Relaxed structures from a DFT study of interstitial H next to interstitial O in HfO2 (Pca21)

They can include metastable forms and reference structures, such as a clean host or a free molecule. Learned potentials proposed many of the starting structures, and made any amorphous part.

A periodic cell (HHf48O97, charge -3), relaxed in DD-r2SCAN (21.2% exact exchange):
146
Lattice="-5.2256 -10.0338 5.043 -5.2256 5.0169 -10.086 5.2256 -5.0169 -10.086" pbc="T T T"
Hf -0.134 -1.141 -17.634
O -1.391 -4.805 -16.413
O -1.408 0.188 -16.377
O -3.283 -2.88 -15.82
O -0.683 -2.16 -15.828
Hf -2.378 -6.211 -15.202
Hf 0.168 -3.885 -15.088
Hf -2.434 -1.195 -15.129
O -1.571 -7.657 -13.984
O -3.805 -5.246 -13.916
O -1.182 -4.985 -13.855
O -3.822 -0.204 -13.886
O -1.242 0.158 -13.846
O -4.444 -7.849 -13.273
O -4.518 -2.879 -13.329
O 0.685 -2.861 -13.284
O -1.901 -2.225 -13.323
Hf -5.365 -6.17 -12.615
Hf -2.758 -3.935 -12.601
Hf 2.457 -3.862 -12.598
Hf -0.18 -1.191 -12.575
Hf -2.782 1.169 -12.612
Hf -2.627 -8.691 -12.478
Hf -0.329 -6.39 -12.384
O -2.307 -6.695 -12.036
H -0.472 -8.242 -11.93
O 1.233 -5.232 -11.396
O -4.02 -0.18 -11.373
O -4.036 -10.192 -11.329
O -1.46 -9.979 -11.286
O -4.09 -5.114 -11.342
O 3.847 -4.809 -11.328
O -1.317 -4.639 -11.296
O -1.415 0.193 -11.336
O -5.86 -7.167 -10.785
O 1.918 -2.863 -10.771
O -3.311 -2.829 -10.83
O -5.941 -2.137 -10.841
O -3.32 2.184 -10.82
O -0.659 -2.098 -10.718
O -3.215 -8.074 -10.353
O -0.516 -6.867 -10.19
Hf -2.505 -11.223 -10.051
Hf 0.115 -8.816 -10.086
Hf 2.778 -6.167 -10.098
Hf 0.175 -3.862 -10.088
Hf -5.085 -3.81 -10.091
Hf -2.441 -1.187 -10.075
Hf -5.051 1.193 -10.117
Hf -5.066 -8.88 -10.022
Hf -2.458 -6.175 -10.046
O -3.825 -0.15 -8.867
O -6.471 0.236 -8.876
O -3.885 -10.285 -8.779
O -1.249 -9.814 -8.802
O -3.888 -5.208 -8.824
O 1.404 -5.188 -8.842
O -6.443 -4.807 -8.813
O 4.03 -4.809 -8.813
O -1.272 -4.738 -8.789
O -1.208 0.193 -8.809
O -4.493 -2.799 -8.373
O -7.156 -2.145 -8.394
O -7.14 -7.18 -8.292
O 3.294 -7.145 -8.268
O -4.535 2.183 -8.303
O -1.92 -12.185 -8.245
O 0.682 -7.922 -8.167
O 0.706 -2.859 -8.233
O -1.934 -2.132 -8.248
O -4.618 -7.928 -8.132
O -2.018 -7.084 -8.065
Hf -5.392 -1.129 -7.668
Hf -0.17 -11.191 -7.568
Hf -2.816 -8.852 -7.564
Hf 2.435 -8.849 -7.581
Hf -0.208 -6.187 -7.62
Hf -2.82 -3.851 -7.559
Hf 2.45 -3.853 -7.56
Hf -7.993 -3.812 -7.57
Hf -0.184 -1.181 -7.552
Hf -5.409 -6.166 -7.514
Hf -2.794 1.148 -7.542
O -4.006 -10.231 -6.288
O 1.215 -10.211 -6.346
O -1.406 -9.833 -6.301
O -9.239 -5.189 -6.284
O -4.041 -5.192 -6.29
O 1.211 -5.221 -6.332
O -6.679 -4.835 -6.275
O -1.399 -4.805 -6.3
O -4.053 -0.197 -6.338
O -1.43 0.163 -6.277
O -5.943 -2.198 -6.071
O -8.607 -2.796 -5.865
O -3.332 -2.844 -5.813
O -3.35 2.167 -5.774
O -0.695 -12.179 -5.729
O -3.305 -7.896 -5.691
O -5.939 -7.189 -5.73
O -0.673 -7.143 -5.712
O 1.945 -2.868 -5.743
O -0.681 -2.167 -5.74
Hf 0.178 -8.852 -5.063
Hf -2.465 -6.16 -5.06
Hf 0.173 -3.865 -5.063
Hf 0.216 -13.869 -5.009
Hf -2.437 -11.202 -5.04
Hf -5.065 -8.871 -5.043
Hf -7.667 -6.177 -4.978
Hf -2.476 -1.218 -5.001
Hf -5.168 -3.705 -4.942
O -3.701 -0.045 -3.87
O -3.821 -10.241 -3.773
O -1.203 -9.834 -3.784
O -9.008 -5.156 -3.757
O -3.799 -5.152 -3.779
O -1.2 -4.821 -3.798
O -1.153 0.185 -3.753
O -6.343 -4.986 -3.74
O -4.29 -2.617 -3.427
O -1.885 -12.194 -3.215
O -4.531 -7.897 -3.233
O -7.147 -7.235 -3.208
O -1.929 -7.163 -3.229
O 0.721 -2.86 -3.244
O -1.825 -2.162 -3.224
Hf -0.16 -6.199 -2.554
Hf -2.783 -8.866 -2.533
Hf -5.385 -6.242 -2.468
Hf -2.781 -3.824 -2.546
Hf -0.127 -1.16 -2.511
O -4.017 -10.234 -1.255
O -1.43 -9.846 -1.26
O -4.02 -5.184 -1.283
O -1.392 -4.8 -1.295
O -3.337 -7.852 -0.757
O -5.956 -7.231 -0.674
O -3.332 -2.839 -0.726
O -0.706 -2.143 -0.707
Hf -2.475 -6.153 -0.057
Hf -2.427 -11.208 0.006
Hf -5.062 -8.887 0.008
O -3.858 -5.186 1.213
O -3.791 -10.22 1.269
O -4.528 -7.858 1.779

A periodic cell (HHf48O97, charge +1), relaxed in r2SCAN:
146
Lattice="-5.2462 -10.0603 5.0588 -5.2462 5.0301 -10.1176 5.2462 -5.0301 -10.1176" pbc="T T T"
Hf -0.168 -1.184 -17.695
O -1.374 -4.835 -16.423
O -1.364 0.235 -16.429
O -0.708 -2.158 -15.848
O -3.156 -2.97 -15.646
Hf -2.461 -6.256 -15.171
Hf 0.226 -3.855 -15.16
H -2.451 -3.483 -15.226
Hf -2.391 -1.025 -15.116
O -3.851 -5.226 -13.911
O -1.238 -4.799 -13.924
O -3.828 -0.172 -13.873
O -1.203 0.215 -13.899
O -1.939 -7.193 -13.381
O -4.557 -7.908 -13.347
O -4.573 -2.9 -13.299
O 0.716 -2.864 -13.349
O -1.927 -2.142 -13.319
Hf -2.805 -8.892 -12.667
Hf -0.177 -6.203 -12.664
Hf -5.405 -6.206 -12.638
Hf -2.797 -3.856 -12.607
Hf 2.466 -3.858 -12.626
Hf -0.158 -1.181 -12.629
Hf -2.792 1.198 -12.607
O -4.023 -10.264 -11.386
O -1.424 -9.912 -11.433
O -4.008 -5.244 -11.378
O 1.197 -5.241 -11.36
O 3.807 -4.859 -11.352
O -1.397 -4.846 -11.374
O -4.024 -0.202 -11.368
O -1.394 0.2 -11.378
O -0.753 -7.256 -10.943
O -3.311 -7.907 -10.819
O -5.937 -7.18 -10.815
O -3.312 -2.879 -10.796
O 1.924 -2.864 -10.824
O -5.939 -2.162 -10.801
O -0.686 -2.157 -10.812
O -3.328 2.166 -10.809
Hf 0.132 -8.984 -10.315
Hf -2.454 -11.241 -10.113
Hf -5.043 -8.869 -10.121
Hf 2.725 -6.255 -10.085
Hf -2.428 -6.211 -10.106
Hf -5.074 -3.876 -10.127
Hf 0.179 -3.855 -10.099
Hf -2.446 -1.171 -10.113
Hf -5.076 1.17 -10.125
O -3.831 -10.251 -8.855
O -1.187 -9.828 -8.886
O 0.631 -7.522 -8.896
O -3.846 -5.235 -8.863
O -6.472 -4.822 -8.858
O -1.23 -4.816 -8.855
O -6.438 0.164 -8.86
O -1.219 0.199 -8.854
O 1.432 -5.134 -8.817
O 4.029 -4.874 -8.832
O -3.836 -0.205 -8.847
O -1.919 -12.205 -8.286
O -4.537 -7.895 -8.288
O -7.172 -7.182 -8.284
O 3.274 -7.232 -8.259
O -4.556 -2.888 -8.295
O 0.7 -2.848 -8.267
O -1.93 -2.154 -8.284
O -7.191 -2.133 -8.27
O -4.57 2.144 -8.278
O -1.914 -7.164 -8.226
Hf -0.161 -11.207 -7.597
Hf 2.576 -9.005 -7.611
Hf -2.788 -8.878 -7.593
Hf -5.413 -6.194 -7.592
Hf -8.049 -3.854 -7.59
Hf -2.8 -3.857 -7.6
Hf 2.473 -3.827 -7.578
Hf -5.384 -1.203 -7.585
Hf -0.171 -1.162 -7.586
Hf -2.79 1.158 -7.597
O 0.733 -7.977 -7.525
Hf -0.201 -6.11 -7.493
O -4.013 -10.255 -6.327
O 1.264 -10.275 -6.318
O -1.391 -9.854 -6.326
O -9.291 -5.225 -6.32
O -4.015 -5.229 -6.338
O 1.269 -5.245 -6.269
O -6.651 -4.834 -6.339
O -1.392 -4.812 -6.313
O -4.016 -0.202 -6.318
O -1.403 0.203 -6.316
O -0.693 -12.222 -5.78
O -3.299 -7.91 -5.75
O -5.936 -7.189 -5.761
O -8.576 -2.9 -5.751
O -3.321 -2.864 -5.781
O -5.945 -2.166 -5.772
O -0.686 -2.152 -5.754
O -3.312 2.165 -5.769
O 1.938 -2.87 -5.735
O -0.648 -7.135 -5.602
Hf -2.457 -11.237 -5.07
Hf -5.072 -8.895 -5.066
Hf -7.702 -6.187 -5.07
Hf -5.073 -3.868 -5.075
Hf -2.444 -1.178 -5.06
Hf 0.138 -13.938 -5.049
Hf 0.116 -8.928 -5.025
Hf -2.455 -6.212 -5.036
Hf 0.181 -3.828 -5.02
O -3.839 -10.265 -3.797
O -1.227 -9.867 -3.795
O -9.095 -5.236 -3.794
O -3.858 -5.236 -3.824
O -6.476 -4.837 -3.816
O -1.21 -4.838 -3.791
O -3.833 -0.191 -3.784
O -1.22 0.211 -3.773
O -1.91 -12.221 -3.253
O -7.186 -7.205 -3.256
O -4.554 -2.874 -3.269
O -1.913 -2.171 -3.265
O -4.554 -7.925 -3.239
O -1.956 -7.179 -3.185
O 0.693 -2.859 -3.207
Hf -5.434 -6.244 -2.578
Hf -2.779 -3.871 -2.575
Hf -2.801 -8.897 -2.519
Hf -0.17 -6.211 -2.52
Hf -0.194 -1.167 -2.506
O -4.024 -10.261 -1.26
O -1.394 -9.867 -1.272
O -4.006 -5.303 -1.331
O -1.403 -4.839 -1.264
O -3.326 -2.893 -0.831
O -3.312 -7.925 -0.689
O -5.938 -7.193 -0.714
O -0.724 -2.169 -0.68
Hf -2.452 -11.219 0.012
Hf -5.08 -8.889 0.005
Hf -2.448 -6.224 -0.021
O -3.842 -5.122 1.213
O -3.851 -10.249 1.274
O -4.538 -7.859 1.808

A periodic cell (HHf48O97, charge -1), relaxed in r2SCAN:
146
Lattice="-5.2462 -10.0603 5.0588 -5.2462 5.0301 -10.1176 5.2462 -5.0301 -10.1176" pbc="T T T"
Hf -0.093 -1.235 -17.638
O -1.414 -4.846 -16.434
O -1.49 0.141 -16.425
O -3.3 -2.862 -15.881
O -0.597 -2.174 -15.787
Hf -2.462 -6.209 -15.167
Hf -2.472 -1.172 -15.159
Hf 0.165 -3.885 -15.021
O 2.106 -3.232 -14.761
O -3.848 -5.216 -13.905
O -1.264 -4.85 -13.888
O -3.861 -0.192 -13.933
O -1.242 0.194 -13.902
O -4.522 -7.866 -13.392
O -1.928 -7.198 -13.347
O -4.553 -2.869 -13.344
O -1.972 -2.142 -13.314
O 0.477 -3.024 -12.995
Hf -5.414 -6.201 -12.67
Hf 2.396 -3.846 -12.705
Hf -2.797 1.174 -12.676
Hf -2.812 -8.872 -12.585
Hf -0.183 -6.238 -12.613
Hf -2.801 -3.87 -12.633
Hf -0.199 -1.172 -12.604
O -4.231 -9.955 -11.453
O -1.443 -9.92 -11.377
O 1.246 -5.259 -11.366
O -4.041 -5.218 -11.378
O -1.401 -4.842 -11.367
O 3.85 -4.817 -11.397
O -4.019 -0.215 -11.414
O -1.408 0.198 -11.39
O -5.961 -7.182 -10.858
O -3.323 2.164 -10.889
O -3.313 -7.837 -10.778
O -0.696 -7.209 -10.784
O -3.317 -2.89 -10.805
O 1.957 -2.893 -10.753
O -5.941 -2.161 -10.828
O -0.695 -2.123 -10.728
Hf -5.095 1.161 -10.183
Hf 0.16 -8.912 -10.108
Hf -5.136 -8.838 -10.083
Hf -2.446 -6.182 -10.087
Hf 2.815 -6.188 -10.115
Hf -5.089 -3.853 -10.117
Hf 0.196 -3.859 -10.143
Hf -2.457 -1.192 -10.142
Hf -2.419 -11.391 -9.937
O -3.878 -10.323 -8.861
O -6.472 -4.833 -8.866
O -3.858 -0.246 -8.885
O -6.465 0.183 -8.868
O -1.223 0.174 -8.885
O -1.212 -9.893 -8.84
O -3.842 -5.214 -8.842
O 1.416 -5.237 -8.848
O 4.072 -4.859 -8.837
O -1.205 -4.82 -8.841
O -4.576 2.116 -8.468
O -4.525 -7.9 -8.273
O 0.692 -7.911 -8.279
O -7.149 -7.202 -8.339
O -1.927 -7.193 -8.26
O 3.344 -7.195 -8.259
O -4.571 -2.865 -8.279
O 0.685 -2.888 -8.277
O -7.168 -2.159 -8.288
O -1.954 -2.142 -8.271
O -1.904 -12.117 -7.984
Hf -2.786 1.1 -7.72
Hf -2.791 -8.914 -7.594
Hf 2.47 -8.883 -7.592
Hf -5.403 -6.189 -7.606
Hf -0.167 -6.199 -7.589
Hf -8.047 -3.855 -7.602
Hf 2.462 -3.878 -7.587
Hf -2.803 -3.836 -7.575
Hf -5.426 -1.151 -7.572
Hf -0.169 -1.193 -7.611
Hf -0.117 -11.227 -7.524
O -3.305 2.961 -6.665
O -1.419 0.231 -6.369
O -4.024 -10.248 -6.323
O 1.241 -10.234 -6.294
O -1.379 -9.827 -6.305
O -9.268 -5.229 -6.332
O -4.031 -5.208 -6.312
O 1.181 -5.214 -6.325
O -6.637 -4.817 -6.344
O -1.425 -4.82 -6.32
O -4.027 -0.036 -6.347
O -3.309 -7.901 -5.762
O -5.923 -7.196 -5.847
O -8.551 -2.868 -5.796
O 1.917 -2.866 -5.767
O -3.341 -2.816 -5.763
O -0.712 -2.136 -5.774
O -0.625 -12.181 -5.66
O -0.679 -7.166 -5.742
O -5.927 -2.141 -5.743
Hf -2.434 -11.246 -5.068
Hf -5.073 -8.866 -5.061
Hf 0.17 -8.874 -5.051
Hf -7.679 -6.199 -5.118
Hf -2.452 -6.2 -5.063
Hf 0.15 -3.842 -5.074
Hf -2.465 -1.113 -5.064
Hf 0.179 -13.931 -5.039
Hf -5.081 -3.852 -5.041
O -3.84 -10.262 -3.806
O -1.22 -9.856 -3.79
O -9.025 -5.261 -3.778
O -3.834 -5.24 -3.786
O -6.454 -4.859 -3.804
O -1.223 -4.831 -3.799
O -3.945 -0.39 -3.759
O -1.204 0.165 -3.806
O -7.042 -7.295 -3.448
O 0.696 -2.864 -3.255
O -1.934 -2.174 -3.263
O -1.934 -12.22 -3.219
O -4.529 -7.899 -3.233
O -1.925 -7.198 -3.24
O -4.589 -2.944 -3.17
Hf -2.79 -8.898 -2.543
Hf -5.407 -6.188 -2.53
Hf -0.181 -6.203 -2.548
Hf -2.797 -3.844 -2.521
Hf -0.181 -1.17 -2.535
H -8.093 -6.671 -2.359
O -4.032 -10.268 -1.281
O -1.407 -9.856 -1.268
O -4.034 -5.245 -1.252
O -1.422 -4.86 -1.28
O -0.725 -2.182 -0.76
O -3.313 -7.916 -0.7
O -5.937 -7.22 -0.683
O -3.312 -2.884 -0.676
Hf -2.461 -11.227 -0.021
Hf -5.071 -8.915 -0.015
Hf -2.457 -6.211 0.002
O -3.838 -10.261 1.255
O -3.833 -5.231 1.276
O -4.56 -7.902 1.815

A periodic cell (HHf48O97, charge -3), relaxed in r2SCAN:
146
Lattice="-5.2462 -10.0603 5.0588 -5.2462 5.0301 -10.1176 5.2462 -5.0301 -10.1176" pbc="T T T"
Hf -0.134 -1.144 -17.692
O -1.399 -4.813 -16.464
O -1.418 0.189 -16.427
O -3.295 -2.886 -15.87
O -0.682 -2.167 -15.878
Hf -2.387 -6.225 -15.255
Hf -2.441 -1.199 -15.179
Hf 0.169 -3.898 -15.138
O -1.585 -7.679 -14.03
O -3.815 -5.263 -13.959
O -1.182 -4.999 -13.898
O -3.831 -0.206 -13.929
O -1.241 0.159 -13.887
O -4.535 -2.886 -13.37
O -1.91 -2.233 -13.364
O -4.464 -7.869 -13.314
O 0.685 -2.87 -13.325
Hf -5.386 -6.188 -12.657
Hf -2.794 1.171 -12.654
Hf -2.769 -3.948 -12.643
Hf 2.466 -3.873 -12.64
Hf -0.181 -1.196 -12.617
Hf -2.636 -8.713 -12.517
Hf -0.337 -6.41 -12.422
O -2.321 -6.708 -12.075
H -0.493 -8.262 -11.963
O -4.057 -10.22 -11.361
O 1.232 -5.247 -11.433
O -4.111 -5.128 -11.376
O 3.856 -4.82 -11.362
O -4.04 -0.182 -11.408
O -1.425 0.196 -11.37
O -1.471 -10.007 -11.319
O -1.326 -4.647 -11.329
O -3.322 -2.836 -10.863
O -5.962 -2.142 -10.875
O -3.331 2.191 -10.853
O -5.883 -7.187 -10.819
O 1.926 -2.869 -10.805
O -0.659 -2.104 -10.75
O -3.228 -8.091 -10.384
O -0.519 -6.886 -10.219
Hf -5.07 1.197 -10.152
Hf -2.517 -11.256 -10.083
Hf -5.086 -8.902 -10.055
Hf 0.114 -8.841 -10.119
Hf -2.467 -6.189 -10.075
Hf 2.789 -6.184 -10.133
Hf 0.178 -3.873 -10.123
Hf -5.106 -3.819 -10.124
Hf -2.449 -1.191 -10.109
O 1.413 -5.203 -8.87
O -3.836 -0.152 -8.895
O -6.494 0.24 -8.903
O -3.896 -10.314 -8.804
O -1.25 -9.837 -8.827
O -3.899 -5.224 -8.849
O -6.464 -4.818 -8.838
O 4.051 -4.82 -8.839
O -1.274 -4.748 -8.814
O -1.207 0.196 -8.834
O -4.513 -2.806 -8.397
O -7.187 -2.15 -8.42
O -1.93 -12.219 -8.269
O -7.169 -7.2 -8.317
O 3.306 -7.164 -8.294
O 0.707 -2.866 -8.259
O -1.943 -2.137 -8.271
O -4.554 2.191 -8.33
O -4.636 -7.946 -8.157
O 0.684 -7.941 -8.192
O -2.025 -7.105 -8.088
Hf -5.413 -1.13 -7.696
Hf -0.172 -11.221 -7.594
Hf -2.828 -8.877 -7.589
Hf 2.444 -8.871 -7.609
Hf -0.21 -6.203 -7.645
Hf -2.832 -3.86 -7.584
Hf 2.46 -3.864 -7.586
Hf -8.025 -3.821 -7.596
Hf -0.183 -1.184 -7.579
Hf -2.804 1.151 -7.569
Hf -5.431 -6.181 -7.538
O 1.215 -10.239 -6.365
O 1.211 -5.237 -6.351
O -4.073 -0.198 -6.359
O -4.025 -10.259 -6.306
O -1.416 -9.857 -6.318
O -9.281 -5.206 -6.301
O -4.063 -5.204 -6.307
O -6.712 -4.846 -6.292
O -1.409 -4.816 -6.317
O -1.439 0.166 -6.296
O -5.96 -2.201 -6.088
O -8.638 -2.802 -5.884
O -3.341 -2.85 -5.827
O 1.954 -2.876 -5.761
O -0.68 -2.173 -5.759
O -3.361 2.172 -5.792
O -0.695 -12.212 -5.746
O -3.317 -7.915 -5.708
O -5.96 -7.208 -5.746
O -0.673 -7.163 -5.729
Hf -2.446 -11.232 -5.058
Hf -5.085 -8.894 -5.061
Hf 0.18 -8.875 -5.081
Hf -2.474 -6.177 -5.079
Hf 0.175 -3.876 -5.082
Hf 0.218 -13.906 -5.026
Hf -7.698 -6.193 -4.995
Hf -5.186 -3.714 -4.959
Hf -2.481 -1.218 -5.024
O -3.71 -0.048 -3.885
O -3.83 -10.271 -3.782
O -1.202 -9.858 -3.793
O -9.036 -5.169 -3.765
O -3.805 -5.171 -3.79
O -1.198 -4.832 -3.808
O -1.152 0.189 -3.763
O -6.359 -5 -3.75
O -4.317 -2.633 -3.429
O 0.721 -2.867 -3.254
O -1.894 -12.227 -3.224
O -4.55 -7.918 -3.243
O -7.178 -7.254 -3.217
O -1.936 -7.184 -3.24
O -1.838 -2.166 -3.236
Hf -0.16 -6.216 -2.565
Hf -2.791 -3.835 -2.557
Hf -2.793 -8.891 -2.544
Hf -5.404 -6.261 -2.477
Hf -0.129 -1.163 -2.522
O -4.036 -10.263 -1.257
O -1.44 -9.87 -1.261
O -4.041 -5.198 -1.287
O -1.401 -4.811 -1.298
O -3.348 -7.871 -0.76
O -5.977 -7.25 -0.674
O -3.346 -2.846 -0.729
O -0.709 -2.151 -0.711
Hf -2.484 -6.168 -0.061
Hf -2.436 -11.239 0.005
Hf -5.08 -8.91 0.006
O -3.87 -5.201 1.216
O -3.802 -10.248 1.275
O -4.548 -7.877 1.784
